Relaxed structures from a DFT study of interstitial B at the coincidence interface of Al3Sc(111) with Ti(0001)

They can include metastable forms and reference structures, such as a clean host or a free molecule. Learned potentials proposed many of the starting structures, and made any amorphous part.

A slab (Al54BSc18Ti48, net moment 6.2 μB), relaxed in r2SCAN with the first 24 atoms held:
121
Lattice="8.6688 5.0049 0 -8.6688 5.0049 0 0 0 34.34" pbc="T T F"
Ti -2.883 1.686 13.433
Ti -0.016 1.686 13.433
Ti 2.897 1.686 13.433
Ti -1.449 4.169 13.433
Ti 4.33 4.169 13.433
Ti -2.906 6.691 13.433
Ti 0.007 6.691 13.433
Ti 2.873 6.691 13.433
Ti 1.44 9.174 13.433
Ti -4.339 4.182 13.634
Ti 1.44 4.182 13.634
Ti 7.22 4.182 13.634
Al -1.449 0.899 15.823
Al -2.848 3.321 15.823
Al -0.051 3.321 15.823
Al 2.932 3.321 15.823
Al 5.728 3.321 15.823
Al -4.339 5.904 15.823
Al 1.44 5.904 15.823
Al 0.042 8.326 15.823
Al 2.839 8.326 15.823
Sc 1.44 0.845 15.938
Sc -1.449 5.85 15.938
Sc 4.33 5.85 15.938
Ti 1.688 2.689 5.721
Ti -5.795 5.151 6.447
Ti 0.032 9.944 6.404
Ti 4.385 2.634 6.518
Ti 5.869 5.04 6.522
Ti 0.039 5.083 6.532
Ti -1.377 7.527 6.486
Ti 1.486 7.566 6.462
Ti -4.325 2.593 6.562
Ti -2.86 4.971 6.562
Ti 2.954 5.091 6.565
Ti -0.978 2.494 6.723
B 1.23 1.473 7.432
Ti 1.398 3.87 8.49
Ti -2.922 1.732 8.701
Ti -7.193 4.305 8.676
Ti -2.82 6.701 8.699
Ti 0.063 6.714 8.742
Ti 2.837 6.689 8.741
Ti -4.374 4.212 8.786
Ti -1.436 4.191 8.784
Ti 4.379 4.231 8.767
Ti -5.656 6.705 8.76
Ti -1.439 9.171 8.775
Ti -0.14 1.606 9.125
Ti -4.29 7.506 11.138
Ti 1.468 7.538 11.138
Ti -4.358 2.518 11.212
Ti -1.546 2.556 11.197
Ti 1.52 2.56 11.18
Ti -5.782 5.021 11.204
Ti -2.927 5.018 11.212
Ti 0.054 4.95 11.177
Ti 2.831 4.997 11.179
Ti 5.845 5.027 11.201
Ti -1.463 7.516 11.208
Ti -0.041 9.892 11.255
Al -2.877 1.692 18.222
Al -0.022 1.69 18.223
Al 2.902 1.69 18.222
Al -1.451 4.161 18.221
Sc 1.44 4.183 18.249
Al 4.329 4.161 18.221
Al -2.911 6.695 18.224
Al 0.012 6.696 18.222
Al 2.869 6.696 18.224
Al 1.44 9.166 18.221
Sc -4.339 4.182 18.251
Sc 7.219 4.182 18.25
Al -0.01 0.013 20.619
Al -4.341 2.522 20.619
Sc -1.451 2.517 20.589
Al 1.439 2.522 20.619
Sc 4.328 2.518 20.589
Al -5.783 5.018 20.619
Al -2.899 5.018 20.619
Al -0.004 5.018 20.619
Al 2.88 5.018 20.619
Al 5.775 5.019 20.619
Al -1.451 7.527 20.619
Sc 1.438 7.522 20.589
Al -1.453 0.852 22.98
Sc 1.436 0.853 22.981
Al -5.787 3.354 22.979
Al -2.897 3.354 22.98
Al -0.007 3.355 22.979
Al 2.882 3.355 22.98
Al 5.772 3.355 22.979
Al -4.342 5.857 22.98
Sc -1.453 5.858 22.982
Al 1.437 5.856 22.98
Sc 4.326 5.858 22.982
Al -0.007 8.359 22.98
Sc -4.345 4.192 25.322
Sc 1.434 4.192 25.323
Sc 7.213 4.192 25.323
Al 0.014 1.675 25.378
Al 2.854 1.674 25.379
Al -7.234 4.223 25.376
Al -1.455 4.223 25.376
Al 4.324 4.223 25.376
Al -2.876 6.68 25.378
Al -0.035 6.679 25.379
Al 2.904 6.68 25.378
Al 5.744 6.679 25.379
Sc -1.457 2.529 27.662
Sc 4.322 2.529 27.662
Sc 1.433 7.534 27.662
Al 0.015 0.042 27.835
Al 1.433 2.498 27.835
Al -5.819 5.047 27.83
Al -2.874 5.047 27.835
Al -0.04 5.047 27.83
Al 2.905 5.047 27.835
Al 5.739 5.047 27.83
Al -1.457 7.503 27.835
Al 4.323 7.503 27.835

A slab (Al54BSc18Ti48, net moment 13.1 μB), relaxed in r2SCAN with the first 24 atoms held:
121
Lattice="8.6688 5.0049 0 -8.6688 5.0049 0 0 0 34.34" pbc="T T F"
Ti -2.883 1.686 13.433
Ti -0.016 1.686 13.433
Ti 2.897 1.686 13.433
Ti -1.449 4.169 13.433
Ti 4.33 4.169 13.433
Ti -2.906 6.691 13.433
Ti 0.007 6.691 13.433
Ti 2.873 6.691 13.433
Ti 1.44 9.174 13.433
Ti -4.339 4.182 13.634
Ti 1.44 4.182 13.634
Ti 7.22 4.182 13.634
Al -1.449 0.899 15.823
Al -2.848 3.321 15.823
Al -0.051 3.321 15.823
Al 2.932 3.321 15.823
Al 5.728 3.321 15.823
Al -4.339 5.904 15.823
Al 1.44 5.904 15.823
Al 0.042 8.326 15.823
Al 2.839 8.326 15.823
Sc 1.44 0.845 15.938
Sc -1.449 5.85 15.938
Sc 4.33 5.85 15.938
Ti -0.005 0.01 6.525
Ti -4.336 2.521 6.524
Ti -1.446 2.515 6.497
Ti 1.443 2.521 6.524
Ti 4.333 2.516 6.497
Ti -5.777 5.016 6.525
Ti -2.895 5.015 6.525
Ti 0.003 5.016 6.525
Ti 2.884 5.015 6.525
Ti 5.782 5.016 6.525
Ti -1.446 7.526 6.524
Ti 1.444 7.521 6.497
Ti -2.89 1.683 8.726
Ti -0.003 1.683 8.725
Ti 2.889 1.683 8.726
Ti -7.226 4.181 8.726
Ti -1.447 4.181 8.726
Ti 4.332 4.181 8.726
Ti -2.893 6.688 8.725
Ti 0 6.688 8.726
Ti 2.886 6.688 8.725
Ti -4.337 4.185 8.771
Ti 1.442 4.185 8.771
Ti 7.222 4.185 8.771
Ti -1.448 2.513 11.13
Ti 4.332 2.513 11.129
Ti 1.442 7.518 11.129
Ti -4.337 2.549 11.216
Ti 1.442 2.549 11.215
Ti -5.751 4.997 11.216
Ti -2.923 4.997 11.216
Ti 0.028 4.997 11.215
Ti 2.856 4.997 11.215
Ti 5.807 4.997 11.216
Ti 8.635 4.997 11.215
Ti -1.448 7.554 11.215
Al -2.878 1.692 18.222
Al -0.02 1.689 18.223
Al 2.903 1.689 18.222
Al -1.452 4.16 18.221
Sc 1.44 4.182 18.244
Al 4.329 4.162 18.221
Sc 7.219 4.182 18.245
Al -2.912 6.694 18.223
Al 0.01 6.695 18.221
Al 2.868 6.696 18.223
Al 1.441 9.165 18.221
Sc -4.34 4.182 18.256
Al -0.006 0.012 20.611
Al -4.341 2.526 20.628
Sc -1.452 2.516 20.59
Al 1.44 2.516 20.61
Sc 4.329 2.514 20.591
Al -5.776 5.012 20.628
Al -2.905 5.011 20.629
Al -0.008 5.017 20.611
Al 2.883 5.019 20.611
Al 5.773 5.019 20.611
Al -1.451 7.521 20.61
Sc 1.44 7.521 20.59
Al -1.457 0.854 22.968
Sc 1.428 0.855 22.978
Al 2.885 3.345 22.969
Al 5.77 3.345 22.968
Al -5.77 3.362 22.998
Al -2.914 3.361 22.997
Al -0.013 3.354 22.968
Al -4.342 5.834 22.998
Sc 4.327 5.843 22.98
Sc -1.444 5.861 22.979
Al 1.442 5.859 22.97
Al 0 8.359 22.968
Sc 1.437 4.188 25.272
Sc 7.215 4.188 25.271
Al -0.005 1.683 25.389
Al 2.849 1.689 25.362
Al -7.251 4.214 25.359
Al -1.434 4.215 25.36
Al 4.326 4.195 25.392
Al -2.866 6.694 25.362
Al -0.012 6.687 25.39
Al 2.896 6.661 25.362
Al 5.756 6.661 25.361
Sc -4.342 4.187 25.476
Sc -1.551 2.581 27.691
Sc -4.345 7.416 27.693
Sc 1.531 7.587 27.691
Al -0.091 0.055 27.838
Al 1.361 2.576 27.843
Al 2.872 4.933 27.842
Al 5.778 4.936 27.835
Al 0.071 5.061 27.83
Al -6.121 5.216 27.787
Al -2.566 5.218 27.791
Al 4.325 7.144 27.787
Al -1.379 7.583 27.845
B -4.343 4.191 28.131

A slab (Al54BSc18Ti48, net moment 13 μB), relaxed in r2SCAN with the first 24 atoms held:
121
Lattice="8.6688 5.0049 0 -8.6688 5.0049 0 0 0 34.34" pbc="T T F"
Ti -2.883 1.686 13.433
Ti -0.016 1.686 13.433
Ti 2.897 1.686 13.433
Ti -1.449 4.169 13.433
Ti 4.33 4.169 13.433
Ti -2.906 6.691 13.433
Ti 0.007 6.691 13.433
Ti 2.873 6.691 13.433
Ti 1.44 9.174 13.433
Ti -4.339 4.182 13.634
Ti 1.44 4.182 13.634
Ti 7.22 4.182 13.634
Al -1.449 0.899 15.823
Al -2.848 3.321 15.823
Al -0.051 3.321 15.823
Al 2.932 3.321 15.823
Al 5.728 3.321 15.823
Al -4.339 5.904 15.823
Al 1.44 5.904 15.823
Al 0.042 8.326 15.823
Al 2.839 8.326 15.823
Sc 1.44 0.845 15.938
Sc -1.449 5.85 15.938
Sc 4.33 5.85 15.938
Ti 0.059 9.758 5.725
Ti -1.472 2.465 6.349
Ti 5.917 4.941 6.431
Ti 4.334 2.509 6.518
Ti -5.732 4.892 6.459
Ti 0.009 4.921 6.541
Ti 2.92 4.899 6.521
Ti -2.913 4.977 6.518
Ti -1.34 7.434 6.525
Ti 1.456 7.4 6.479
Ti 4.384 7.427 6.525
Ti 1.226 2.156 6.696
B -0.779 0.677 7.444
Ti -7.454 4.345 8.427
Ti -2.748 1.589 8.682
Ti -1.456 4.131 8.709
Ti 4.387 4.216 8.732
Ti -5.74 6.645 8.729
Ti -2.872 6.63 8.71
Ti 2.899 6.697 8.704
Ti -4.361 4.117 8.776
Ti 1.527 4.159 8.767
Ti 0.015 6.618 8.775
Ti -1.473 9.065 8.841
Ti 0.065 1.799 9.12
Ti -4.319 7.501 11.119
Ti 1.46 7.546 11.08
Ti -4.337 2.513 11.211
Ti -1.524 2.558 11.161
Ti 0.031 4.941 11.207
Ti -5.816 4.991 11.168
Ti -2.944 5.009 11.206
Ti 2.843 5.032 11.218
Ti 5.834 4.997 11.217
Ti -1.479 7.517 11.231
Ti -0.05 9.914 11.197
Ti 1.541 2.602 11.274
Al -2.878 1.692 18.222
Al -0.022 1.691 18.224
Al 2.902 1.69 18.222
Al -1.451 4.161 18.221
Sc 1.44 4.183 18.249
Al 4.33 4.161 18.22
Al -2.911 6.695 18.224
Al 0.012 6.696 18.222
Al 2.869 6.696 18.224
Al 1.44 9.166 18.222
Sc -4.339 4.183 18.251
Sc 7.219 4.182 18.25
Al -0.01 0.013 20.619
Al -4.341 2.522 20.618
Sc -1.451 2.517 20.589
Al 1.439 2.522 20.618
Sc 4.328 2.518 20.589
Al -5.783 5.018 20.619
Al -2.9 5.018 20.619
Al -0.004 5.018 20.619
Al 2.88 5.018 20.619
Al 5.776 5.018 20.619
Al -1.451 7.527 20.618
Sc 1.438 7.522 20.589
Al -1.453 0.852 22.98
Sc 1.436 0.853 22.981
Al -5.787 3.354 22.979
Al -2.897 3.354 22.979
Al -0.008 3.355 22.979
Al 2.882 3.355 22.979
Al 5.772 3.355 22.979
Al -4.343 5.857 22.98
Sc -1.453 5.858 22.981
Al 1.437 5.856 22.98
Sc 4.326 5.858 22.981
Al -0.007 8.359 22.98
Sc -4.345 4.192 25.322
Sc 1.434 4.192 25.322
Sc 7.213 4.192 25.322
Al 0.014 1.675 25.378
Al 2.854 1.674 25.379
Al -7.234 4.223 25.375
Al -1.455 4.223 25.375
Al 4.324 4.223 25.375
Al -2.876 6.68 25.378
Al -0.035 6.679 25.379
Al 2.904 6.68 25.378
Al 5.744 6.679 25.379
Sc -1.457 2.529 27.662
Sc 4.322 2.529 27.662
Sc 1.433 7.534 27.662
Al 0.015 0.042 27.834
Al 1.433 2.498 27.835
Al -5.819 5.047 27.829
Al -2.874 5.046 27.835
Al -0.04 5.047 27.829
Al 2.905 5.047 27.834
Al 5.739 5.047 27.829
Al -1.457 7.503 27.835
Al 4.323 7.503 27.835

A slab (Al54BSc18Ti48, net moment 13.1 μB), relaxed in r2SCAN with the first 24 atoms held:
121
Lattice="8.6688 5.0049 0 -8.6688 5.0049 0 0 0 34.34" pbc="T T F"
Ti -2.883 1.686 13.433
Ti -0.016 1.686 13.433
Ti 2.897 1.686 13.433
Ti -1.449 4.169 13.433
Ti 4.33 4.169 13.433
Ti -2.906 6.691 13.433
Ti 0.007 6.691 13.433
Ti 2.873 6.691 13.433
Ti 1.44 9.174 13.433
Ti -4.339 4.182 13.634
Ti 1.44 4.182 13.634
Ti 7.22 4.182 13.634
Al -1.449 0.899 15.823
Al -2.848 3.321 15.823
Al -0.051 3.321 15.823
Al 2.932 3.321 15.823
Al 5.728 3.321 15.823
Al -4.339 5.904 15.823
Al 1.44 5.904 15.823
Al 0.042 8.326 15.823
Al 2.839 8.326 15.823
Sc 1.44 0.845 15.938
Sc -1.449 5.85 15.938
Sc 4.33 5.85 15.938
Ti -0.008 0.007 6.525
Ti -4.338 2.518 6.524
Ti -1.449 2.512 6.497
Ti 1.441 2.518 6.525
Ti 4.33 2.512 6.497
Ti -5.779 5.012 6.526
Ti -2.898 5.012 6.525
Ti 0 5.012 6.525
Ti 2.881 5.012 6.525
Ti 5.779 5.012 6.525
Ti -1.449 7.523 6.525
Ti 1.441 7.517 6.497
Ti -2.892 1.681 8.725
Ti -0.006 1.68 8.725
Ti 2.887 1.681 8.726
Ti -7.228 4.178 8.726
Ti -1.449 4.178 8.726
Ti 4.33 4.178 8.726
Ti -2.895 6.685 8.725
Ti -0.002 6.685 8.725
Ti 2.884 6.685 8.725
Ti -4.339 4.182 8.772
Ti 1.44 4.182 8.772
Ti 7.219 4.182 8.772
Ti -1.449 2.512 11.13
Ti 4.331 2.512 11.129
Ti 1.441 7.517 11.129
Ti -4.338 2.548 11.215
Ti 1.441 2.548 11.215
Ti -5.752 4.996 11.216
Ti -2.925 4.996 11.216
Ti 0.027 4.997 11.216
Ti 2.855 4.996 11.216
Ti 5.806 4.996 11.216
Ti 8.634 4.996 11.216
Ti -1.448 7.553 11.216
Al -2.877 1.69 18.222
Al -0.023 1.69 18.223
Al 2.902 1.693 18.219
Sc -4.338 4.183 18.245
Al -1.449 4.163 18.221
Sc 1.44 4.186 18.246
Al 4.33 4.162 18.222
Al -2.912 6.697 18.223
Al 0.012 6.698 18.222
Al 2.869 6.696 18.224
Al 1.437 9.166 18.22
Sc 7.218 4.182 18.258
Al -4.341 2.518 20.611
Sc -1.451 2.513 20.595
Al 1.438 2.522 20.601
Sc 4.331 2.521 20.591
Al -5.785 5.021 20.601
Al -2.897 5.019 20.612
Al -0.008 5.022 20.612
Al 2.882 5.023 20.612
Al 5.779 5.015 20.633
Al 8.65 5.013 20.625
Al -1.453 7.532 20.633
Sc 1.433 7.526 20.593
Sc 1.447 0.862 22.946
Al -2.896 3.342 22.975
Al -0.008 3.348 22.965
Al -5.796 3.361 22.964
Al 2.889 3.364 22.963
Al 5.791 3.368 23.013
Sc -1.456 5.84 22.985
Al 7.212 5.834 23.016
Al -4.335 5.866 22.963
Al 1.424 5.867 22.977
Sc 4.31 5.868 22.983
Al -0.033 8.37 23.014
Al 2.889 1.697 25.309
Sc -4.352 4.203 25.269
Sc 1.436 4.182 25.274
Al -7.235 4.261 25.345
Al 0.05 1.656 25.354
Al -1.457 4.166 25.407
Al 4.299 4.222 25.363
Al -0.056 6.647 25.375
Al -2.887 6.664 25.365
Al 2.848 6.709 25.402
Al 5.706 6.682 25.378
Sc 7.231 4.202 25.525
B 0.414 0.258 27.199
Sc -1.444 2.286 27.681
Al 1.425 2.386 27.718
Sc 4.303 2.523 27.655
Al -5.915 5.094 27.704
Sc 1.223 7.673 27.674
Al -4.5 2.602 27.832
Al -2.924 4.882 27.82
Al -0.028 4.864 27.831
Al 2.737 5.084 27.811
Al 5.367 5.173 27.838
Al -1.534 7.117 27.837
Al 7.724 4.493 28.653

A slab (Al54BSc18Ti48, net moment 10 μB), relaxed in r2SCAN with the first 24 atoms held:
121
Lattice="8.6688 5.0049 0 -8.6688 5.0049 0 0 0 34.34" pbc="T T F"
Ti -2.883 1.686 13.433
Ti -0.016 1.686 13.433
Ti 2.897 1.686 13.433
Ti -1.449 4.169 13.433
Ti 4.33 4.169 13.433
Ti -2.906 6.691 13.433
Ti 0.007 6.691 13.433
Ti 2.873 6.691 13.433
Ti 1.44 9.174 13.433
Ti -4.339 4.182 13.634
Ti 1.44 4.182 13.634
Ti 7.22 4.182 13.634
Al -1.449 0.899 15.823
Al -2.848 3.321 15.823
Al -0.051 3.321 15.823
Al 2.932 3.321 15.823
Al 5.728 3.321 15.823
Al -4.339 5.904 15.823
Al 1.44 5.904 15.823
Al 0.042 8.326 15.823
Al 2.839 8.326 15.823
Sc 1.44 0.845 15.938
Sc -1.449 5.85 15.938
Sc 4.33 5.85 15.938
B 1.441 4.181 5.318
Ti -1.411 2.533 6.426
Ti 4.293 2.533 6.424
Ti 1.442 7.472 6.426
Ti -4.304 2.543 6.534
Ti -5.772 4.968 6.537
Ti -2.938 5.027 6.536
Ti 5.821 5.028 6.537
Ti -1.482 7.549 6.535
Ti -0.013 9.972 6.535
Ti 1.441 2.456 6.553
Ti -0.053 5.042 6.554
Ti 2.935 5.041 6.555
Ti -2.888 1.682 8.709
Ti -0.033 1.671 8.721
Ti -7.228 4.173 8.71
Ti -1.469 4.158 8.723
Ti 4.352 4.157 8.722
Ti -5.753 6.677 8.721
Ti -2.9 6.686 8.707
Ti 0.005 6.713 8.722
Ti 2.878 6.713 8.721
Ti -4.338 4.18 8.807
Ti 7.221 4.181 8.807
Ti 1.44 4.181 8.858
Ti -1.447 2.512 11.113
Ti 4.33 2.512 11.113
Ti 1.441 7.515 11.113
Ti -4.334 2.55 11.221
Ti 1.441 2.546 11.209
Ti -5.753 4.992 11.222
Ti -2.927 4.999 11.221
Ti 0.026 4.998 11.21
Ti 2.857 4.997 11.21
Ti 5.81 4.999 11.222
Ti 8.635 4.992 11.221
Ti -1.452 7.554 11.221
Al -2.878 1.691 18.222
Al -0.021 1.691 18.224
Al 2.901 1.691 18.222
Al -1.45 4.161 18.221
Al 4.329 4.161 18.221
Sc 7.219 4.183 18.25
Al -2.911 6.695 18.223
Al 0.012 6.696 18.222
Al 2.868 6.695 18.223
Al 1.439 9.166 18.221
Sc -4.34 4.183 18.25
Sc 1.44 4.183 18.251
Al -0.01 0.013 20.619
Al -4.341 2.523 20.619
Sc -1.452 2.518 20.588
Al 1.438 2.522 20.619
Sc 4.328 2.518 20.588
Al -5.784 5.019 20.619
Al -2.9 5.018 20.619
Al -0.005 5.019 20.619
Al 2.879 5.018 20.619
Al 5.775 5.019 20.619
Al -1.451 7.527 20.618
Sc 1.438 7.523 20.588
Al -1.454 0.852 22.98
Sc 1.436 0.854 22.981
Al -5.788 3.355 22.979
Al -2.897 3.355 22.979
Al -0.008 3.355 22.979
Al 2.882 3.355 22.979
Al 5.771 3.355 22.979
Al -4.343 5.857 22.98
Sc -1.454 5.859 22.981
Al 1.436 5.857 22.98
Sc 4.326 5.859 22.981
Al -0.008 8.36 22.979
Sc -4.346 4.193 25.322
Sc 1.433 4.193 25.322
Sc 7.212 4.193 25.322
Al 0.013 1.676 25.378
Al 2.854 1.675 25.379
Al -7.235 4.224 25.375
Al -1.456 4.223 25.375
Al 4.323 4.224 25.375
Al -2.877 6.681 25.378
Al -0.036 6.68 25.378
Al 2.903 6.681 25.378
Al 5.743 6.68 25.378
Sc -1.458 2.53 27.662
Sc 4.322 2.53 27.662
Sc 1.432 7.535 27.662
Al 0.015 0.043 27.834
Al 1.432 2.499 27.835
Al -5.82 5.048 27.829
Al -2.875 5.048 27.834
Al -0.041 5.048 27.829
Al 2.904 5.048 27.834
Al 5.739 5.048 27.829
Al -1.458 7.504 27.835
Al 4.322 7.504 27.835

A slab (Al54BSc18Ti48, net moment 9.7 μB), relaxed in r2SCAN with the first 24 atoms held:
121
Lattice="8.6688 5.0049 0 -8.6688 5.0049 0 0 0 34.34" pbc="T T F"
Ti -2.883 1.686 13.433
Ti -0.016 1.686 13.433
Ti 2.897 1.686 13.433
Ti -1.449 4.169 13.433
Ti 4.33 4.169 13.433
Ti -2.906 6.691 13.433
Ti 0.007 6.691 13.433
Ti 2.873 6.691 13.433
Ti 1.44 9.174 13.433
Ti -4.339 4.182 13.634
Ti 1.44 4.182 13.634
Ti 7.22 4.182 13.634
Al -1.449 0.899 15.823
Al -2.848 3.321 15.823
Al -0.051 3.321 15.823
Al 2.932 3.321 15.823
Al 5.728 3.321 15.823
Al -4.339 5.904 15.823
Al 1.44 5.904 15.823
Al 0.042 8.326 15.823
Al 2.839 8.326 15.823
Sc 1.44 0.845 15.938
Sc -1.449 5.85 15.938
Sc 4.33 5.85 15.938
B 2.877 1.675 5.455
Ti 0.063 0.048 6.509
Ti -1.518 2.53 6.511
Ti 1.3 2.593 6.522
Ti 4.466 2.59 6.502
Ti -5.784 4.854 6.519
Ti 2.881 4.923 6.495
Ti -2.975 5.055 6.496
Ti -0.047 5.06 6.546
Ti 1.423 7.448 6.513
Ti -1.384 7.54 6.55
Ti 4.348 7.458 6.545
Ti 5.825 5.059 6.551
Ti 2.879 1.675 8.635
Ti -0.038 1.674 8.744
Ti -1.457 4.18 8.704
Ti 4.331 4.212 8.747
Ti -2.865 6.67 8.745
Ti 2.882 6.677 8.704
Ti 1.419 9.161 8.744
Ti -2.894 1.682 8.789
Ti -4.319 4.166 8.788
Ti 1.437 4.209 8.789
Ti 7.218 4.181 8.76
Ti -0.002 6.685 8.79
Ti -1.445 2.523 11.14
Ti 4.312 2.501 11.098
Ti 1.452 7.514 11.14
Ti -4.351 2.547 11.223
Ti 1.461 2.535 11.188
Ti -5.753 5.02 11.188
Ti -2.913 4.99 11.214
Ti 0.02 4.986 11.223
Ti 2.855 5.008 11.214
Ti 5.812 4.989 11.226
Ti 8.625 4.991 11.217
Ti -1.452 7.562 11.226
Al -2.878 1.691 18.222
Al -0.021 1.691 18.224
Al 2.901 1.691 18.223
Al -1.45 4.161 18.221
Sc 1.44 4.183 18.25
Al 4.329 4.161 18.221
Sc 7.219 4.183 18.25
Al -2.911 6.695 18.224
Al 0.012 6.696 18.222
Al 2.868 6.695 18.224
Al 1.44 9.166 18.221
Sc -4.34 4.183 18.25
Al -0.01 0.013 20.619
Al -4.341 2.522 20.619
Sc -1.451 2.518 20.589
Al 1.438 2.522 20.619
Sc 4.328 2.518 20.589
Al -5.784 5.019 20.619
Al -2.899 5.018 20.619
Al -0.004 5.019 20.619
Al 2.88 5.018 20.619
Al 5.775 5.019 20.619
Al -1.451 7.527 20.619
Sc 1.438 7.522 20.588
Al -1.453 0.852 22.98
Sc 1.436 0.853 22.981
Al -5.787 3.355 22.979
Al -2.897 3.355 22.979
Al -0.008 3.355 22.979
Al 2.882 3.355 22.979
Al 5.771 3.355 22.978
Al -4.343 5.857 22.98
Sc -1.453 5.858 22.981
Al 1.437 5.857 22.98
Sc 4.326 5.858 22.981
Al -0.007 8.36 22.979
Sc -4.346 4.192 25.322
Sc 1.434 4.192 25.322
Sc 7.213 4.192 25.322
Al 0.014 1.676 25.378
Al 2.854 1.675 25.379
Al -7.235 4.223 25.375
Al -1.455 4.223 25.375
Al 4.324 4.223 25.375
Al -2.876 6.681 25.378
Al -0.035 6.679 25.379
Al 2.903 6.681 25.378
Al 5.744 6.679 25.379
Sc -1.457 2.53 27.662
Sc 4.322 2.53 27.662
Sc 1.433 7.535 27.662
Al 0.015 0.042 27.835
Al 1.433 2.498 27.835
Al -5.819 5.047 27.829
Al -2.874 5.047 27.834
Al -0.04 5.047 27.829
Al 2.905 5.047 27.834
Al 5.739 5.047 27.829
Al -1.457 7.503 27.835
Al 4.322 7.503 27.835

A slab (Al54BSc18Ti48, net moment 12.7 μB), relaxed in r2SCAN with the first 24 atoms held:
121
Lattice="8.6688 5.0049 0 -8.6688 5.0049 0 0 0 34.34" pbc="T T F"
Ti -2.883 1.686 13.433
Ti -0.016 1.686 13.433
Ti 2.897 1.686 13.433
Ti -1.449 4.169 13.433
Ti 4.33 4.169 13.433
Ti -2.906 6.691 13.433
Ti 0.007 6.691 13.433
Ti 2.873 6.691 13.433
Ti 1.44 9.174 13.433
Ti -4.339 4.182 13.634
Ti 1.44 4.182 13.634
Ti 7.22 4.182 13.634
Al -1.449 0.899 15.823
Al -2.848 3.321 15.823
Al -0.051 3.321 15.823
Al 2.932 3.321 15.823
Al 5.728 3.321 15.823
Al -4.339 5.904 15.823
Al 1.44 5.904 15.823
Al 0.042 8.326 15.823
Al 2.839 8.326 15.823
Sc 1.44 0.845 15.938
Sc -1.449 5.85 15.938
Sc 4.33 5.85 15.938
Ti 1.665 2.677 5.733
Ti -5.789 5.166 6.432
Ti 0.025 9.98 6.398
Ti -4.265 2.59 6.524
Ti 4.382 2.635 6.494
Ti -2.898 4.998 6.535
Ti 5.852 5.046 6.537
Ti 0.079 5.099 6.477
Ti 2.984 5.064 6.512
Ti -1.409 7.502 6.522
Ti 1.509 7.585 6.504
Ti -1.017 2.49 6.678
B 1.226 1.487 7.437
Ti 1.404 3.882 8.471
Ti -2.915 1.74 8.718
Ti -1.452 4.212 8.735
Ti -7.218 4.329 8.684
Ti -2.857 6.697 8.711
Ti 0.061 6.689 8.742
Ti 2.866 6.666 8.712
Ti -4.398 4.189 8.772
Ti 4.374 4.211 8.78
Ti -5.658 6.708 8.765
Ti -1.426 9.175 8.768
Ti -0.146 1.634 9.116
Ti -4.295 7.506 11.145
Ti 1.472 7.536 11.133
Ti -1.546 2.565 11.193
Ti 1.526 2.56 11.18
Ti 0.048 4.944 11.175
Ti -5.778 5.02 11.207
Ti -2.927 5.013 11.208
Ti 2.831 5.002 11.178
Ti 5.849 5.026 11.207
Ti -1.459 7.519 11.211
Ti 4.309 7.518 11.211
Ti -0.037 9.9 11.247
Al -2.877 1.692 18.222
Al -0.022 1.69 18.223
Al 2.902 1.69 18.222
Al -1.451 4.161 18.221
Sc 1.44 4.183 18.249
Al 4.33 4.161 18.221
Sc 7.219 4.182 18.25
Al -2.911 6.695 18.224
Al 0.013 6.696 18.222
Al 2.869 6.696 18.224
Al 1.44 9.166 18.221
Sc -4.339 4.182 18.251
Al -0.01 0.013 20.619
Al -4.341 2.522 20.619
Sc -1.451 2.517 20.589
Al 1.439 2.522 20.618
Sc 4.328 2.518 20.589
Al -5.783 5.018 20.619
Al -2.899 5.018 20.619
Al -0.004 5.018 20.619
Al 2.88 5.018 20.619
Al 5.775 5.018 20.619
Al -1.451 7.527 20.619
Sc 1.438 7.522 20.589
Al -1.453 0.852 22.98
Sc 1.437 0.853 22.981
Al -5.787 3.354 22.979
Al -2.897 3.354 22.98
Al -0.007 3.355 22.979
Al 2.883 3.355 22.98
Al 5.772 3.355 22.979
Al -4.342 5.857 22.98
Sc -1.453 5.858 22.981
Al 1.437 5.856 22.98
Sc 4.326 5.858 22.982
Al -0.007 8.359 22.98
Sc -4.345 4.192 25.322
Sc 1.434 4.192 25.322
Sc 7.213 4.192 25.322
Al 0.014 1.675 25.378
Al 2.855 1.674 25.379
Al -7.234 4.223 25.375
Al -1.455 4.223 25.376
Al 4.324 4.223 25.375
Al -2.876 6.68 25.378
Al -0.035 6.679 25.379
Al 2.904 6.68 25.378
Al 5.744 6.679 25.379
Sc -1.457 2.529 27.662
Sc 4.323 2.529 27.662
Sc 1.433 7.534 27.662
Al 0.015 0.042 27.834
Al 1.433 2.498 27.835
Al -5.819 5.047 27.829
Al -2.874 5.047 27.835
Al -0.04 5.047 27.83
Al 2.905 5.047 27.835
Al 5.74 5.047 27.83
Al -1.456 7.503 27.835
Al 4.323 7.503 27.835
